Relaxed crystal structures

MgV2O6 (C2/m), relaxed in r2SCAN+U:
{"group": "C2/m", "cell": {"a": 9.312, "b": 3.45, "c": 6.764, "beta": 111.79}, "sites": [["Mg", "2a", 0, 0, 0], ["V", "4i", 0.8057, 0, 0.3417], ["O", "4i", 0.9601, 0, 0.2753], ["O", "4i", 0.6516, 0, 0.1142], ["O", "4i", 0.3081, 0, 0.436]]}

GaVO4 (C2/m), relaxed in r2SCAN+U:
{"group": "C2/m", "cell": {"a": 12.023, "b": 3.619, "c": 6.543, "beta": 107.56}, "sites": [["Ga", "4i", 0.1992, 0, 0.3073], ["V", "4i", 0.0996, 0, 0.7343], ["O", "4i", 0.1363, 0, 0.9976], ["O", "4i", 0.2557, 0, 0.6517], ["O", "4i", 0.0491, 0, 0.35], ["O", "4i", 0.3711, 0, 0.3045]]}

AlVO4 (C2/m), relaxed in r2SCAN+U:
{"group": "C2/m", "cell": {"a": 11.663, "b": 3.604, "c": 6.366, "beta": 107.83}, "sites": [["Al", "4i", 0.2052, 0, 0.3177], ["V", "4i", 0.1012, 0, 0.7381], ["O", "4i", 0.1404, 0, 0.0087], ["O", "4i", 0.2615, 0, 0.6478], ["O", "4i", 0.0517, 0, 0.3473], ["O", "4i", 0.3667, 0, 0.3026]]}

CrVO4 (C2/m), relaxed in r2SCAN+U:
{"group": "C2/m", "cell": {"a": 11.869, "b": 3.737, "c": 6.426, "beta": 107.58}, "sites": [["Cr", "4i", 0.2059, 0, 0.313], ["V", "4i", 0.1014, 0, 0.7297], ["O", "4i", 0.1442, 0, -0.0018], ["O", "4i", 0.2568, 0, 0.643], ["O", "4i", 0.0488, 0, 0.3473], ["O", "4i", 0.3705, 0, 0.3085]]}

AlCrV2O8 (P-1), relaxed in r2SCAN+U:
{"group": "P-1", "cell": {"a": 6.165, "b": 7.341, "c": 6.391, "alpha": 89.96, "beta": 106.97, "gamma": 107.33}, "sites": [["Al", "2i", 0.4098, 0.1003, 0.3154], ["Cr", "2i", 0.4125, 0.6041, 0.3156], ["V", "2i", 0.2015, 0.0486, 0.7371], ["V", "2i", 0.203, 0.5526, 0.7312], ["O", "2i", 0.2842, 0.0707, 0.0076], ["O", "2i", 0.2842, 0.5712, 0.0007], ["O", "2i", 0.5167, 0.1233, 0.6457], ["O", "2i", 0.5209, 0.6378, 0.6475], ["O", "2i", 0.1022, 0.0255, 0.3441], ["O", "2i", 0.0996, 0.5245, 0.3509], ["O", "2i", 0.736, 0.182, 0.3038], ["O", "2i", 0.7403, 0.6868, 0.3068]]}

MgTiV2O8 (P-1), relaxed in r2SCAN+U:
{"group": "P-1", "cell": {"a": 6.311, "b": 7.515, "c": 6.472, "alpha": 90.05, "beta": 106.29, "gamma": 107.16}, "sites": [["Mg", "2i", 0.4004, 0.0967, 0.2994], ["Ti", "2i", 0.4118, 0.6086, 0.3064], ["V", "2i", 0.1944, 0.0677, 0.7184], ["V", "2i", 0.1999, 0.572, 0.7243], ["O", "2i", 0.2739, 0.0714, 0.9803], ["O", "2i", 0.282, 0.5685, 0.9975], ["O", "2i", 0.5058, 0.1336, 0.6535], ["O", "2i", 0.4998, 0.6204, 0.6439], ["O", "2i", 0.0989, 0.0133, 0.3588], ["O", "2i", 0.1022, 0.5281, 0.3513], ["O", "2i", 0.7621, 0.1969, 0.3022], ["O", "2i", 0.7429, 0.6818, 0.3097]]}

MnVO4 (C2/m), relaxed in r2SCAN+U:
{"group": "C2/m", "cell": {"a": 11.567, "b": 3.694, "c": 6.959, "beta": 106.26}, "sites": [["Mn", "4i", 0.2046, 0, 0.3011], ["V", "4i", 0.1021, 0, 0.7421], ["O", "4i", 0.1323, 0, 0.9835], ["O", "4i", 0.2596, 0, 0.6657], ["O", "4i", 0.0507, 0, 0.3486], ["O", "4i", 0.3696, 0, 0.3002]]}

MnGaV2O8 (P-1), relaxed in r2SCAN+U:
{"group": "P-1", "cell": {"a": 6.17, "b": 7.323, "c": 6.722, "alpha": 89.87, "beta": 106.14, "gamma": 107.28}, "sites": [["Ga", "2i", 0.3986, 0.0993, 0.3035], ["Mn", "2i", 0.4129, 0.6029, 0.3056], ["V", "2i", 0.2049, 0.0474, 0.7431], ["V", "2i", 0.1962, 0.5514, 0.7323], ["O", "2i", 0.2772, 0.063, 0.9982], ["O", "2i", 0.2548, 0.5685, 0.9825], ["O", "2i", 0.512, 0.127, 0.6483], ["O", "2i", 0.52, 0.6318, 0.6709], ["O", "2i", 0.0944, 0.0219, 0.3427], ["O", "2i", 0.1074, 0.5272, 0.3583], ["O", "2i", 0.743, 0.1829, 0.305], ["O", "2i", 0.7357, 0.6864, 0.2992]]}

AlCr2V3O12 (C2/m), relaxed in r2SCAN+U:
{"group": "C2/m", "cell": {"a": 11.797, "b": 11.085, "c": 6.398, "beta": 107.71}, "sites": [["Al", "4i", 0.2041, 0, 0.3147], ["Cr", "8j", 0.2068, 0.3327, 0.315], ["V", "4i", 0.1012, 0, 0.7367], ["V", "8j", 0.1012, 0.3355, 0.7308], ["O", "4i", 0.1432, 0, 0.007], ["O", "8j", 0.1425, 0.3344, 0.0003], ["O", "4i", 0.2535, 0, 0.6419], ["O", "8j", 0.261, 0.3379, 0.6475], ["O", "4i", 0.0501, 0, 0.3423], ["O", "8j", 0.0499, 0.3354, 0.35], ["O", "4i", 0.3664, 0, 0.3065], ["O", "8j", 0.3712, 0.3331, 0.3061]]}

AlCrV2O8 (C2/m), relaxed in r2SCAN+U:
{"group": "C2/m", "cell": {"a": 8.15, "b": 5.523, "c": 5.943, "beta": 89.96}, "sites": [["Al", "2a", 0, 0, 0], ["Cr", "2c", 0, 0, 0.5], ["V", "4i", 0.3569, 0, 0.2465], ["O", "4i", 0.2303, 0, 0.0303], ["O", "4i", 0.2397, 0, 0.4737], ["O", "8j", 0.9796, 0.231, 0.2409]]}

AlCrV2O8 (C2/m), relaxed in r2SCAN+U:
{"group": "C2/m", "cell": {"a": 9.613, "b": 8.829, "c": 6.767, "beta": 108}, "sites": [["Cr", "4g", 0.5, 0.1789, 0], ["Al", "4i", 0.7967, 0.5, 0.6392], ["V", "4h", 0.5, 0.2518, 0.5], ["V", "4i", 0.7283, 0.5, 0.1045], ["O", "8j", 0.5488, 0.1513, 0.3021], ["O", "4i", 0.858, 0.5, 0.9499], ["O", "8j", 0.636, 0.3403, 0.0291], ["O", "4i", 0.7945, 0.5, 0.367], ["O", "8j", 0.6477, 0.356, 0.6114]]}
